Relaxed surfaces of Fe5Ni3 (Cmmm)

Miller indices refer to the conventional cell with roughly a = 7.1 Å, b = 7.3 Å, c = 3.6 Å. A slab's termination, or an adsorbate's site, needn't be the most stable one. Unless it was free, the lattice is the bulk crystal's, which may come from another functional.

A (221) slab with O added as an adsorbate (20 Fe, 12 Ni and 1 O atoms, net moment 63.4 μB), relaxed in RPBE with the first 16 atoms held:
33
Lattice="5.1101 0 0 0.1669 8.8872 0 0 0 20.487" pbc="T T F"
Fe 0.053 1.461 5.846
Fe 0.134 5.927 5.823
Fe 1.516 8.154 5.828
Ni 2.609 1.454 5.914
Fe 3.864 3.637 5.901
Ni 1.315 3.69 5.899
Fe 2.682 5.901 5.913
Ni 4.05 8.127 5.913
Fe 0.028 0.022 7.938
Ni 3.89 2.225 7.944
Fe 1.366 2.258 7.923
Ni 2.646 4.449 7.946
Fe 5.186 4.464 7.948
Ni 1.401 6.679 7.929
Fe 2.57 0.006 7.962
Fe 3.935 6.649 8
Fe 3.734 0.717 10.035
Fe 5.074 2.943 10.03
Fe 2.534 2.958 10.011
Fe 1.348 5.21 10.004
Fe 5.207 7.385 10.046
Ni 1.209 0.729 10.06
Ni 3.878 5.185 10.081
Ni 2.621 7.398 10.053
Ni 1.22 3.688 12.035
Ni 3.96 8.212 12.023
Ni 2.515 1.521 12.053
Fe 5.068 1.507 12.124
Fe 3.77 3.691 12.137
Fe 2.656 5.926 12.142
Fe 5.13 5.9 12.223
Fe 1.431 8.249 12.164
O 1.358 6.707 13.272

A (221) slab with O added as an adsorbate (20 Fe, 12 Ni and 1 O atoms, net moment 63.4 μB), relaxed in RPBE with the first 16 atoms held:
33
Lattice="5.1101 0 0 0.1669 8.8872 0 0 0 20.487" pbc="T T F"
Fe 0.053 1.461 5.846
Fe 0.134 5.927 5.823
Fe 1.516 8.154 5.828
Ni 2.609 1.454 5.914
Fe 3.864 3.637 5.901
Ni 1.315 3.69 5.899
Fe 2.682 5.901 5.913
Ni 4.05 8.127 5.913
Fe 0.028 0.022 7.938
Ni 3.89 2.225 7.944
Fe 1.366 2.258 7.923
Ni 2.646 4.449 7.946
Fe 5.186 4.464 7.948
Ni 1.401 6.679 7.929
Fe 2.57 0.006 7.962
Fe 3.935 6.649 8
Ni 1.214 0.745 10.03
Fe 5.058 2.947 10.043
Fe 2.53 2.966 10.017
Fe 1.334 5.233 9.998
Ni 2.625 7.405 10.044
Fe 5.2 7.392 10.036
Fe 3.736 0.713 10.05
Ni 3.871 5.179 10.092
Ni 2.495 1.51 12.048
Ni 1.218 3.694 12.002
Fe 5.047 1.508 12.12
Fe 2.542 5.98 12.149
Fe 1.408 8.225 12.06
Ni 3.965 8.203 12.053
Fe 5.157 5.95 12.237
Fe 3.735 3.67 12.252
O 3.803 5.221 13.339

A (221) slab (20 Fe and 12 Ni atoms, net moment 63.9 μB), relaxed in RPBE with the first 16 atoms held:
32
Lattice="5.1101 0 0 0.1669 8.8872 0 0 0 20.487" pbc="T T F"
Fe 0.053 1.461 5.846
Fe 0.134 5.927 5.823
Fe 1.516 8.154 5.828
Ni 2.609 1.454 5.914
Fe 3.864 3.637 5.901
Ni 1.315 3.69 5.899
Fe 2.682 5.901 5.913
Ni 4.05 8.127 5.913
Fe 0.028 0.022 7.938
Ni 3.89 2.225 7.944
Fe 1.366 2.258 7.923
Ni 2.646 4.449 7.946
Fe 5.186 4.464 7.948
Ni 1.401 6.679 7.929
Fe 2.57 0.006 7.962
Fe 3.935 6.649 8
Ni 1.216 0.737 10.049
Fe 5.08 2.941 10.049
Fe 2.538 2.958 10.024
Fe 1.341 5.204 9.989
Ni 2.627 7.403 10.044
Fe 5.199 7.386 10.042
Fe 3.741 0.706 10.064
Ni 3.875 5.173 10.062
Ni 2.504 1.507 12.075
Fe 5.06 1.498 12.147
Ni 1.232 3.721 12.075
Fe 2.603 5.946 12.082
Fe 1.42 8.211 12.098
Ni 3.968 8.159 12.09
Fe 3.767 3.695 12.164
Fe 5.151 5.92 12.175
